Relaxed structures from a DFT study of the coincidence interface of Al3Sc(111) with N-terminated wurtzite AlN(000-1)

They can include metastable forms and reference structures, such as a clean host or a free molecule. Learned potentials proposed many of the starting structures, and made any amorphous part.

A slab (Al97N52Sc15), relaxed in r2SCAN with the first 26 atoms held:
164
Lattice="11.5584 0 0 -5.7792 10.0099 0 0 0 29.8041" pbc="T T F"
N 4.89 0.257 23.215
N 8.002 1.027 23.215
N -0.445 1.797 23.215
N 2.667 2.567 23.215
N 5.779 3.337 23.215
N 8.891 4.107 23.215
N 0.445 4.877 23.215
N 3.556 5.647 23.215
N 6.668 6.417 23.215
N -1.778 7.187 23.215
N 1.334 7.957 23.215
N 4.446 8.727 23.215
N -4.001 9.497 23.215
Al 0 0 23.804
Al 3.112 0.77 23.804
Al 6.224 1.54 23.804
Al 9.336 2.31 23.804
Al 0.889 3.08 23.804
Al 4.001 3.85 23.804
Al 7.113 4.62 23.804
Al -1.334 5.39 23.804
Al 1.778 6.16 23.804
Al 4.89 6.93 23.804
Al -3.556 7.7 23.804
Al -0.445 8.47 23.804
Al 2.667 9.24 23.804
Al 6.431 0.522 6.719
Al 9.32 0.529 6.733
Al 4.99 3.027 6.722
Al -2.22 5.493 6.733
Al 0.616 5.474 6.734
Al 3.586 5.499 6.694
Al 6.451 5.525 6.703
Al 2.105 8.075 6.688
Al 0.679 0.519 6.779
Al 3.525 0.508 6.767
Al -0.789 3.008 6.75
Sc -0.794 8.015 6.85
Sc 4.998 8.041 6.842
Al -3.682 8.06 6.761
Sc 2.102 3.004 6.938
Sc 7.882 3.026 6.86
Al 3.595 3.89 9.146
Al 6.433 3.895 9.139
Al 5.003 6.346 9.113
Al 0.648 8.909 9.121
Al 3.487 8.884 9.131
Al 7.885 1.365 9.163
Al 0.631 3.846 9.204
Al -2.2 3.853 9.209
Al -0.78 6.324 9.174
Sc 2.09 6.348 9.159
Al -5.112 8.852 9.216
Al -2.258 8.892 9.192
Al 2.088 1.33 9.281
Sc 10.763 1.322 9.305
Sc 4.992 1.413 9.321
Sc -3.637 6.356 9.271
Al 3.486 7.199 11.443
Sc 5.023 4.72 11.502
Al 0.667 7.204 11.494
Al -0.855 9.703 11.504
Sc 1.956 9.789 11.537
Al 9.313 2.183 11.599
Al 2.161 4.609 11.559
Al 6.486 7.119 11.561
Al -2.141 7.175 11.615
Al 0.584 2.065 11.748
Al 6.494 2.341 11.658
Sc -0.691 4.649 11.655
Al 7.939 4.717 11.691
Sc -3.748 9.609 11.703
Al 4.814 9.575 11.698
Al 3.516 2.216 11.82
Al 6.119 0.94 13.872
Al 0.938 3.489 13.93
Al 3.764 3.997 13.945
Al 1.883 6.196 13.933
Sc 4.928 6.992 13.872
Sc -0.516 8.226 13.867
Al 3.307 0.603 13.999
Al -3.497 7.793 13.991
Al 2.782 9.001 14.038
Al -5.51 9.907 13.979
Sc 7.941 3.137 14.142
Al -1.64 5.455 14.078
N 6.282 1.532 15.79
N 0.842 3.127 15.836
N 0.025 0.051 15.868
N 3.111 0.782 15.914
N 9.258 2.366 15.876
N 3.992 3.835 15.883
N 7.163 4.527 15.91
N 1.767 6.163 15.917
N -3.579 7.706 15.944
N -1.378 5.415 15.997
N 4.932 6.897 15.967
N -0.432 8.442 15.982
N 2.693 9.23 15.956
Al -0.517 1.854 16.338
Al 4.912 0.252 16.387
Al 8.033 1.026 16.424
Al 2.635 2.578 16.38
Al 5.78 3.328 16.384
Al 0.417 4.91 16.436
Al 3.562 5.638 16.422
Al 6.707 6.327 16.411
Al 4.485 8.721 16.407
Al -3.997 9.514 16.445
Al 8.896 4.115 16.544
Al -1.799 7.204 16.476
Al 1.344 7.95 16.463
N 4.898 0.273 18.314
N 7.999 1.024 18.341
N -0.456 1.806 18.29
N 2.644 2.571 18.308
N 5.766 3.315 18.316
N 0.439 4.881 18.347
N 3.554 5.637 18.337
N 6.686 6.392 18.34
N 4.469 8.736 18.328
N -4.002 9.504 18.345
N 8.898 4.106 18.421
N -1.787 7.198 18.38
N 1.347 7.952 18.366
Al 0 0.02 18.848
Al 3.115 0.782 18.84
Al 0.874 3.078 18.846
Al 3.992 3.838 18.841
Al 4.903 6.925 18.825
Al -0.44 8.483 18.847
Al 6.225 1.538 18.861
Al 9.339 2.299 18.864
Al 7.1 4.602 18.862
Al -1.331 5.403 18.886
Al 1.784 6.154 18.866
Al -3.568 7.698 18.867
Al 2.684 9.239 18.852
N 0.001 0.008 20.766
N 3.115 0.774 20.761
N 6.226 1.539 20.774
N 9.34 2.301 20.778
N 0.885 3.077 20.765
N 3.998 3.844 20.762
N 7.102 4.613 20.779
N -1.33 5.396 20.792
N 1.78 6.156 20.778
N 4.891 6.929 20.757
N -3.564 7.703 20.779
N -0.442 8.479 20.769
N 2.675 9.239 20.77
Al 4.89 0.259 21.289
Al 8.005 1.022 21.289
Al -0.445 1.796 21.294
Al 2.664 2.566 21.285
Al 5.774 3.333 21.291
Al 8.889 4.104 21.281
Al 0.446 4.876 21.292
Al 3.561 5.646 21.282
Al 6.664 6.414 21.285
Al -1.778 7.195 21.286
Al 1.336 7.958 21.282
Al 4.451 8.725 21.282
Al -4.001 9.501 21.284

A slab (Al109N52Sc19), relaxed in r2SCAN with the first 26 atoms held:
180
Lattice="11.5584 0 0 -5.7792 10.0099 0 0 0 29.8041" pbc="T T F"
N 4.89 0.257 23.215
N 8.002 1.027 23.215
N -0.445 1.797 23.215
N 2.667 2.567 23.215
N 5.779 3.337 23.215
N 8.891 4.107 23.215
N 0.445 4.877 23.215
N 3.556 5.647 23.215
N 6.668 6.417 23.215
N -1.778 7.187 23.215
N 1.334 7.957 23.215
N 4.446 8.727 23.215
N -4.001 9.497 23.215
Al 0 0 23.804
Al 3.112 0.77 23.804
Al 6.224 1.54 23.804
Al 9.336 2.31 23.804
Al 0.889 3.08 23.804
Al 4.001 3.85 23.804
Al 7.113 4.62 23.804
Al -1.334 5.39 23.804
Al 1.778 6.16 23.804
Al 4.89 6.93 23.804
Al -3.556 7.7 23.804
Al -0.445 8.47 23.804
Al 2.667 9.24 23.804
Al 0.337 0.744 4.358
Al 6.115 0.744 4.357
Al -1.091 3.214 4.36
Al 1.774 3.22 4.358
Al 4.679 3.216 4.359
Al 7.541 3.212 4.358
Al 3.225 5.74 4.356
Al -2.556 5.751 4.363
Al -3.982 8.212 4.367
Al -1.124 8.212 4.364
Al 1.798 8.212 4.362
Al 4.651 8.21 4.36
Sc 3.228 0.719 4.508
Sc 9.004 0.721 4.498
Sc 0.333 5.725 4.518
Sc 6.115 5.722 4.524
Al 1.764 1.564 6.802
Al 4.691 1.565 6.81
Al 7.533 1.564 6.794
Al 10.473 1.565 6.789
Al 0.338 4.039 6.802
Al 6.114 4.038 6.813
Al -1.134 6.57 6.821
Al 1.802 6.568 6.813
Al 4.65 6.565 6.813
Al 7.577 6.57 6.817
Al -2.557 9.029 6.807
Al 3.226 9.027 6.787
Sc 3.227 4.052 6.902
Sc 9.002 4.058 6.888
Sc 0.329 9.056 6.874
Sc 6.12 9.057 6.877
Sc 0.331 2.433 9.19
Sc 6.151 2.388 9.206
Al 9.007 2.405 9.232
Al 4.685 4.892 9.249
Sc -2.58 7.389 9.248
Al 0.326 7.388 9.247
Sc 3.237 7.391 9.213
Al -3.977 9.935 9.226
Al -1.14 9.889 9.231
Al 1.785 9.885 9.187
Al 4.668 9.913 9.198
Al 3.257 2.375 9.257
Al -1.114 4.912 9.256
Al 1.79 4.904 9.257
Al 7.55 4.91 9.263
Al 6.109 7.413 9.259
Al 6.081 0.462 11.431
Al 0.346 0.828 11.443
Sc 8.953 0.738 11.6
Al 1.877 3.239 11.57
Al 4.731 3.167 11.551
Al -1.141 3.258 11.606
Al 7.647 3.266 11.645
Al -2.582 5.708 11.637
Al 3.246 5.73 11.595
Al -1.217 8.161 11.629
Al 1.742 8.186 11.604
Al 4.619 8.308 11.583
Al -4.1 8.382 11.596
Sc 0.343 5.676 11.706
Sc 6.096 5.785 11.726
Sc 3.253 0.738 11.798
Sc 6.259 1.801 13.808
Sc 5.807 9.616 13.846
Al 0.57 3.13 13.879
Sc 3.561 4.036 13.866
Al -3.576 7.307 13.906
Al -0.049 8.572 13.932
Al 9.262 2.44 13.995
Al 7.397 4.622 14.031
Al -1.41 5.198 14.015
Al 1.856 6.43 14.033
Al 4.628 6.87 14.035
Al 2.772 9.162 14.028
N 0.878 3.092 15.815
N -3.558 7.666 15.82
N -0.434 8.484 15.839
N 6.221 1.568 15.9
N 9.346 2.293 15.939
N 3.968 3.848 15.926
N -1.315 5.401 15.937
N -5.76 9.983 15.918
N 7.11 4.611 15.956
N 1.765 6.189 15.971
N 4.887 6.917 15.986
N 2.676 9.26 15.983
N 3.11 0.766 16.06
Al 4.86 0.279 16.397
Al 7.993 1.038 16.442
Al -0.431 1.769 16.405
Al 2.655 2.516 16.425
Al 5.748 3.352 16.447
Al 8.903 4.1 16.436
Al 0.454 4.886 16.423
Al 6.66 6.407 16.437
Al -1.762 7.203 16.39
Al -3.955 9.499 16.412
Al 3.544 5.649 16.464
Al 1.332 7.985 16.458
Al 4.451 8.723 16.46
N 4.92 0.248 18.34
N -0.429 1.797 18.328
N 0.445 4.87 18.34
N 6.677 6.415 18.349
N -1.777 7.2 18.315
N -4.01 9.457 18.344
N 8.003 1.039 18.357
N 2.643 2.589 18.352
N 5.768 3.339 18.356
N 8.898 4.107 18.35
N 3.551 5.649 18.371
N 1.324 7.964 18.363
N 4.444 8.727 18.369
Al 3.113 0.763 18.775
Al -1.332 5.398 18.845
Al 6.223 1.539 18.859
Al 9.347 2.31 18.854
Al 0.885 3.082 18.874
Al 3.986 3.849 18.863
Al 7.115 4.615 18.857
Al 1.771 6.162 18.862
Al 4.894 6.93 18.863
Al -3.553 7.693 18.87
Al -0.448 8.479 18.869
Al 2.665 9.249 18.863
Al -5.769 10.004 18.851
N 3.112 0.769 20.742
N 0.003 0.003 20.774
N 6.223 1.542 20.779
N 9.341 2.31 20.774
N 0.883 3.081 20.785
N 3.999 3.848 20.781
N 7.114 4.618 20.776
N -1.333 5.396 20.767
N 1.774 6.161 20.779
N 4.893 6.928 20.78
N -3.551 7.694 20.782
N -0.449 8.468 20.782
N 2.666 9.242 20.78
Al 4.882 0.261 21.275
Al 8.002 1.029 21.284
Al -0.444 1.794 21.289
Al 2.668 2.557 21.275
Al 5.777 3.336 21.284
Al 8.894 4.107 21.281
Al 0.443 4.878 21.288
Al 3.555 5.645 21.284
Al 6.67 6.414 21.288
Al -1.777 7.186 21.292
Al 1.332 7.959 21.286
Al 4.448 8.728 21.282
Al -3.994 9.501 21.273

A slab (Al112N52Sc20), relaxed in r2SCAN with the first 26 atoms held:
184
Lattice="11.5584 0 0 -5.7792 10.0099 0 0 0 29.8041" pbc="T T F"
N 4.89 0.257 23.215
N 8.002 1.027 23.215
N -0.445 1.797 23.215
N 2.667 2.567 23.215
N 5.779 3.337 23.215
N 8.891 4.107 23.215
N 0.445 4.877 23.215
N 3.556 5.647 23.215
N 6.668 6.417 23.215
N -1.778 7.187 23.215
N 1.334 7.957 23.215
N 4.446 8.727 23.215
N -4.001 9.497 23.215
Al 0 0 23.804
Al 3.112 0.77 23.804
Al 6.224 1.54 23.804
Al 9.336 2.31 23.804
Al 0.889 3.08 23.804
Al 4.001 3.85 23.804
Al 7.113 4.62 23.804
Al -1.334 5.39 23.804
Al 1.778 6.16 23.804
Al 4.89 6.93 23.804
Al -3.556 7.7 23.804
Al -0.445 8.47 23.804
Al 2.667 9.24 23.804
Al 0.748 1.087 3.629
Al 6.531 1.09 3.614
Al -0.668 3.545 3.626
Al 2.18 3.552 3.631
Al 5.098 3.556 3.608
Al 7.957 3.557 3.601
Al -2.143 6.084 3.596
Al 3.643 6.087 3.629
Al -3.57 8.553 3.608
Al -0.713 8.552 3.615
Al 2.224 8.552 3.631
Al 5.068 8.554 3.623
Sc 3.639 1.062 3.755
Sc 9.424 1.056 3.786
Sc 0.757 6.062 3.776
Sc 6.525 6.067 3.773
Al 5.107 1.911 6.036
Al 7.949 1.915 6.041
Al 6.536 4.361 6.03
Al -3.543 6.919 6.024
Al -0.719 6.917 6.037
Al -2.139 9.38 6.032
Al -0.658 1.917 6.056
Al 2.171 1.912 6.051
Sc -2.129 4.399 6.148
Al 0.752 4.363 6.058
Al 2.226 6.917 6.074
Al 5.054 6.92 6.072
Al 3.645 9.364 6.071
Sc 3.641 4.395 6.176
Sc -5.023 9.409 6.159
Sc 0.75 9.403 6.155
Sc 0.768 2.723 8.421
Sc 6.514 2.726 8.368
Sc 3.641 7.732 8.44
Sc -2.143 7.756 8.366
Al 2.177 0.227 8.544
Al 5.084 0.226 8.518
Al 7.989 0.246 8.535
Al 9.421 2.728 8.545
Al 7.961 5.261 8.535
Al 0.751 7.696 8.508
Al 6.53 7.707 8.537
Al 10.858 0.249 8.552
Al 3.647 2.766 8.571
Al -0.704 5.237 8.57
Al 2.179 5.22 8.562
Al 5.133 5.241 8.551
Al 7.843 3.537 10.695
Al 6.507 1.056 10.785
Al -0.655 3.559 10.78
Al 3.678 5.83 10.756
Al -2.152 6.192 10.806
Al -3.622 8.582 10.813
Al -0.683 8.566 10.83
Al 2.028 8.651 10.774
Al 5.187 8.669 10.762
Al 0.739 1.122 10.968
Sc 3.623 1.104 10.966
Al 2.189 3.543 10.972
Al 5.156 3.494 10.972
Sc 0.779 6.037 11.201
Sc 9.405 1.06 11.282
Sc 6.475 6.121 11.586
Al 3.555 7.628 12.59
Al -2.375 4.287 12.694
Al -2.167 9.119 12.925
Sc 5.978 9.659 13.527
Sc 0.609 3.091 13.568
Sc 3.856 4.093 13.572
Sc 6.058 1.479 13.689
Al 2.819 1.213 14.008
Al 6.866 4.405 14.023
Al -3.563 7.281 14.029
Al 2.425 9.438 14.045
Al 9.138 2.078 14.055
Al -1.018 5.862 14.062
Al 1.742 6.243 14.094
Al -0.034 8.399 14.077
Al 5.242 6.703 14.162
N 0.824 3.101 15.816
N 3.967 3.885 15.836
N 5.788 9.966 15.772
N 3.086 0.805 15.929
N 6.175 1.52 15.871
N 9.312 2.291 15.946
N -1.295 5.439 15.943
N 7.115 4.608 15.955
N 1.79 6.18 16.014
N 4.951 6.904 16.02
N -3.541 7.636 15.951
N -0.409 8.471 16.009
N 2.683 9.254 15.969
Al 4.857 0.264 16.421
Al 7.946 1.034 16.449
Al -0.434 1.757 16.353
Al 2.62 2.623 16.368
Al 5.727 3.319 16.378
Al 8.914 4.118 16.399
Al 0.452 4.86 16.446
Al 3.572 5.635 16.445
Al 4.473 8.734 16.405
Al -4.005 9.483 16.36
Al 6.712 6.38 16.539
Al -1.755 7.211 16.485
Al 1.363 7.972 16.512
N 4.875 0.264 18.348
N -0.438 1.778 18.3
N 2.649 2.587 18.314
N 5.762 3.332 18.324
N 8.904 4.108 18.329
N 4.456 8.73 18.339
N -4.006 9.487 18.308
N 7.983 1.033 18.36
N 0.445 4.869 18.361
N 3.562 5.644 18.365
N 6.685 6.404 18.416
N -1.773 7.194 18.388
N 1.348 7.964 18.407
Al 3.093 0.782 18.821
Al 9.344 2.307 18.829
Al 0.88 3.069 18.847
Al -5.771 10.006 18.846
Al 6.204 1.545 18.856
Al 3.993 3.845 18.852
Al 7.116 4.592 18.858
Al -1.331 5.389 18.865
Al 1.783 6.153 18.869
Al 4.891 6.932 18.862
Al -3.55 7.711 18.877
Al -0.441 8.486 18.869
Al 2.683 9.252 18.867
N 0.004 0.001 20.769
N 3.103 0.775 20.758
N 6.219 1.542 20.777
N 9.342 2.309 20.761
N 0.884 3.073 20.771
N 3.998 3.845 20.775
N 7.115 4.606 20.778
N -1.335 5.388 20.783
N 1.778 6.155 20.786
N 4.888 6.932 20.782
N -3.555 7.709 20.79
N -0.444 8.477 20.787
N 2.677 9.247 20.784
Al 4.882 0.262 21.28
Al 8.002 1.031 21.278
Al -0.445 1.794 21.283
Al 2.663 2.565 21.281
Al 5.776 3.333 21.287
Al 8.894 4.101 21.284
Al 0.444 4.872 21.283
Al 3.557 5.644 21.283
Al 6.67 6.413 21.275
Al -1.776 7.19 21.284
Al 1.337 7.96 21.279
Al 4.45 8.728 21.287
Al -4 9.503 21.286

A slab (Al97N52Sc15), relaxed in r2SCAN with the first 26 atoms held:
164
Lattice="11.5584 0 0 -5.7792 10.0099 0 0 0 29.8041" pbc="T T F"
N 9.78 0.513 23.215
N 1.334 1.283 23.215
N 4.446 2.053 23.215
N 7.557 2.823 23.215
N -0.889 3.593 23.215
N 2.223 4.363 23.215
N 5.335 5.133 23.215
N -3.112 5.903 23.215
N 0 6.673 23.215
N 3.112 7.443 23.215
N 6.224 8.213 23.215
N -2.223 8.983 23.215
N 0.889 9.753 23.215
Al 0 0 23.804
Al 3.112 0.77 23.804
Al 6.224 1.54 23.804
Al 9.336 2.31 23.804
Al 0.889 3.08 23.804
Al 4.001 3.85 23.804
Al 7.113 4.62 23.804
Al -1.334 5.39 23.804
Al 1.778 6.16 23.804
Al 4.89 6.93 23.804
Al -3.556 7.7 23.804
Al -0.445 8.47 23.804
Al 2.667 9.24 23.804
Al 1.966 4.686 6.569
Al 5.192 4.679 6.583
Al 3.587 7.485 6.594
Al 0.67 2.215 6.707
Al 6.485 2.225 6.69
Al -0.82 4.792 6.706
Al 2.103 9.82 6.703
Sc 3.577 2.263 6.789
Al 7.958 4.796 6.773
Al -2.211 7.312 6.792
Sc 0.684 7.297 6.804
Al -3.631 9.757 6.789
Al -0.791 9.761 6.76
Al 5.076 9.814 6.781
Sc 9.36 2.273 6.89
Sc 6.468 7.273 6.968
Sc 3.595 5.623 8.739
Al 2.057 3.128 9.042
Al 5.092 3.112 9.041
Al 0.664 5.585 9.048
Al 2.219 8.195 9.055
Al 3.581 0.607 9.188
Al 9.392 0.608 9.199
Al -0.748 3.13 9.182
Al 7.915 3.117 9.177
Al 6.458 5.577 9.234
Al -3.604 8.136 9.248
Al -0.753 8.135 9.196
Al 5.032 8.12 9.233
Sc 0.725 0.597 9.432
Sc 6.467 0.602 9.355
Sc -2.199 5.65 9.417
Al 3.563 4.041 11.086
Al 2.279 6.471 11.092
Al 7.938 1.367 11.639
Al -0.713 1.554 11.641
Sc 6.419 3.811 11.562
Al -2.27 3.933 11.636
Sc 0.654 4.096 11.562
Sc -2.198 8.978 11.613
Sc 3.71 8.963 11.626
Al 4.868 1.506 11.655
Al 0.842 8.858 11.691
Al 2.131 1.601 11.803
Al 7.796 6.364 11.751
Al -0.646 6.59 11.795
Al 4.891 6.285 11.89
Al -5.044 8.815 11.857
Sc 3.916 3.636 13.757
Sc 1.746 6.415 13.76
Sc 9.339 2.295 13.921
Al -3.255 7.723 13.949
Al 11.24 0.038 13.961
Al 3.33 0.706 13.996
Al 6.263 1.658 13.989
Al 0.807 2.866 14.024
Al 7.424 4.664 13.971
Al -1.209 5.152 13.984
Al -0.463 8.554 13.997
Al 2.4 9.504 14.012
N -3.536 7.702 15.841
N 3.11 0.727 15.917
N 6.221 1.59 15.95
N 0.906 3.023 15.948
N 3.997 3.857 15.865
N 7.148 4.66 15.887
N -1.282 5.374 15.923
N 1.785 6.177 15.869
N -0.467 8.489 15.935
N 2.608 9.257 15.937
N 5.747 9.968 15.877
N 9.331 2.308 16.011
N 4.877 6.928 16.125
Al 1.325 1.225 16.427
Al 4.429 2.071 16.413
Al 2.227 4.374 16.394
Al 5.328 5.165 16.398
Al -3.078 5.912 16.417
Al 0.025 6.684 16.418
Al 3.135 7.449 16.433
Al 6.199 8.169 16.4
Al 9.756 0.492 16.456
Al 7.555 2.859 16.463
Al -0.867 3.573 16.464
Al -2.231 8.973 16.461
Al 0.859 9.786 16.458
N 1.332 1.264 18.34
N 4.427 2.049 18.335
N 2.223 4.368 18.322
N 5.351 5.09 18.342
N -3.1 5.913 18.332
N 0 6.681 18.338
N 6.266 8.231 18.34
N 9.783 0.496 18.361
N 7.555 2.837 18.366
N -0.875 3.596 18.366
N 3.071 7.459 18.362
N -2.224 8.974 18.359
N 0.869 9.771 18.364
Al 4.892 6.926 18.737
Al 9.339 2.306 18.849
Al 4.002 3.85 18.848
Al 3.108 0.765 18.864
Al 6.208 1.557 18.865
Al 0.904 3.074 18.851
Al 7.114 4.629 18.868
Al -1.325 5.396 18.861
Al 1.776 6.162 18.857
Al -3.555 7.7 18.88
Al -0.445 8.47 18.87
Al 2.651 9.239 18.872
Al 5.786 9.994 18.872
N 4.891 6.93 20.729
N 3.112 0.768 20.778
N 6.218 1.547 20.78
N 9.337 2.309 20.772
N 0.896 3.075 20.771
N 3.997 3.849 20.771
N 7.12 4.627 20.782
N -1.331 5.392 20.776
N 1.774 6.154 20.776
N -3.553 7.696 20.788
N -0.445 8.469 20.782
N 2.661 9.245 20.785
N 5.779 10.008 20.784
Al 9.779 0.513 21.286
Al 1.333 1.28 21.289
Al 4.442 2.058 21.289
Al 7.559 2.828 21.284
Al -0.886 3.591 21.279
Al 2.224 4.362 21.286
Al 5.331 5.145 21.267
Al -3.108 5.903 21.294
Al 0.003 6.672 21.29
Al 3.121 7.439 21.265
Al 6.214 8.202 21.274
Al -2.223 8.982 21.291
Al 0.887 9.758 21.288

A slab (Al97N52Sc15), relaxed in r2SCAN with the first 26 atoms held:
164
Lattice="11.5584 0 0 -5.7792 10.0099 0 0 0 29.8041" pbc="T T F"
N 4.89 0.257 23.215
N 8.002 1.027 23.215
N -0.445 1.797 23.215
N 2.667 2.567 23.215
N 5.779 3.337 23.215
N 8.891 4.107 23.215
N 0.445 4.877 23.215
N 3.556 5.647 23.215
N 6.668 6.417 23.215
N -1.778 7.187 23.215
N 1.334 7.957 23.215
N 4.446 8.727 23.215
N -4.001 9.497 23.215
Al 0 0 23.804
Al 3.112 0.77 23.804
Al 6.224 1.54 23.804
Al 9.336 2.31 23.804
Al 0.889 3.08 23.804
Al 4.001 3.85 23.804
Al 7.113 4.62 23.804
Al -1.334 5.39 23.804
Al 1.778 6.16 23.804
Al 4.89 6.93 23.804
Al -3.556 7.7 23.804
Al -0.445 8.47 23.804
Al 2.667 9.24 23.804
Al -0.796 2.827 6.645
Al 0.61 0.35 6.698
Al 6.356 0.349 6.711
Al 7.75 2.834 6.659
Al -2.3 5.494 6.719
Al 4.907 7.863 6.745
Sc 9.25 0.352 6.814
Al 2.037 2.861 6.772
Al 4.924 2.87 6.789
Al 3.475 5.411 6.796
Al -3.755 7.893 6.765
Al -0.851 7.888 6.77
Al 2.037 7.866 6.766
Sc 3.487 0.366 6.93
Sc 0.58 5.378 6.92
Sc 6.373 5.385 6.928
Al 10.762 1.233 9.034
Sc 9.263 3.757 9.009
Al 7.698 1.252 9.062
Al 2.018 1.213 9.188
Al 4.937 1.249 9.238
Al 0.586 3.67 9.192
Al 6.371 3.702 9.223
Al -0.892 6.242 9.221
Al 2.03 6.237 9.233
Al 4.871 6.267 9.205
Al 7.827 6.252 9.223
Al -2.307 8.687 9.243
Al 3.445 8.718 9.205
Sc 3.463 3.749 9.344
Sc 0.57 8.707 9.34
Sc 6.338 8.735 9.325
Al 9.22 1.968 11.09
Al 5.142 4.696 11.506
Sc 0.586 1.922 11.604
Al 3.483 2.001 11.571
Al -0.854 4.406 11.57
Al 7.965 4.463 11.583
Al -3.766 9.503 11.598
Al 1.894 4.539 11.673
Sc -2.264 7.03 11.701
Al 0.543 6.978 11.698
Sc 3.386 7.024 11.674
Al 6.396 7.053 11.707
Al -0.85 9.597 11.69
Al 4.727 9.586 11.712
Al 1.973 9.665 11.665
Sc 6.334 2.131 11.766
Sc 9.435 2.219 13.741
Sc 3.81 3.864 13.809
Sc 3.241 0.55 13.881
Al 6.808 4.768 13.944
Al -0.625 8.213 13.947
Al 3.009 9.008 13.935
Al 0.23 0.106 14.008
Al 0.738 3.36 14.008
Al -1.116 5.49 14.003
Al 1.739 6.077 13.997
Al 4.936 6.803 14.031
Al -3.736 7.792 14.024
N 2.704 9.212 15.836
N 0.009 0.029 15.942
N 9.338 2.308 15.855
N 0.889 3.109 15.948
N 3.984 3.843 15.913
N 7.104 4.606 15.861
N -1.363 5.403 15.929
N 1.795 6.185 15.936
N -0.456 8.444 15.862
N 3.128 0.765 15.964
N 4.892 6.939 15.963
N -3.585 7.689 15.955
N 6.226 1.523 16.096
Al 4.931 0.264 16.45
Al 7.981 1.023 16.381
Al -0.45 1.822 16.431
Al 2.662 2.56 16.45
Al 5.776 3.288 16.414
Al 8.873 4.093 16.397
Al 0.439 4.903 16.43
Al 3.559 5.643 16.448
Al 6.662 6.394 16.446
Al -1.807 7.182 16.443
Al 1.343 7.97 16.406
Al -3.998 9.503 16.45
Al 4.468 8.737 16.451
N 8.045 1.006 18.328
N -0.442 1.809 18.345
N 8.883 4.1 18.323
N 0.44 4.893 18.347
N 1.333 7.974 18.325
N 4.876 0.219 18.369
N 2.666 2.568 18.36
N 5.774 3.365 18.351
N 3.552 5.651 18.356
N 6.671 6.407 18.356
N -1.783 7.187 18.351
N 4.45 8.731 18.353
N -4.01 9.493 18.362
Al 6.235 1.535 18.761
Al -0.001 0.011 18.866
Al 3.113 0.764 18.858
Al 9.336 2.306 18.852
Al 0.889 3.092 18.858
Al 4.005 3.853 18.861
Al 7.11 4.613 18.867
Al -1.344 5.385 18.853
Al 1.775 6.173 18.855
Al 4.892 6.928 18.862
Al -3.562 7.699 18.866
Al -0.446 8.463 18.876
Al 2.673 9.244 18.868
N 6.229 1.538 20.737
N -0.002 0.005 20.78
N 3.111 0.771 20.779
N 9.335 2.312 20.773
N 0.887 3.085 20.776
N 4 3.851 20.78
N 7.117 4.619 20.782
N -1.339 5.388 20.772
N 1.777 6.165 20.773
N 4.891 6.931 20.778
N -3.558 7.699 20.781
N -0.441 8.461 20.786
N 2.667 9.236 20.781
Al 4.898 0.263 21.269
Al 7.995 1.03 21.274
Al -0.447 1.802 21.286
Al 2.667 2.567 21.284
Al 5.782 3.326 21.271
Al 8.891 4.104 21.289
Al 0.443 4.88 21.284
Al 3.556 5.646 21.285
Al 6.669 6.414 21.288
Al -1.78 7.184 21.289
Al 1.335 7.956 21.294
Al 4.446 8.728 21.288
Al -4 9.499 21.286
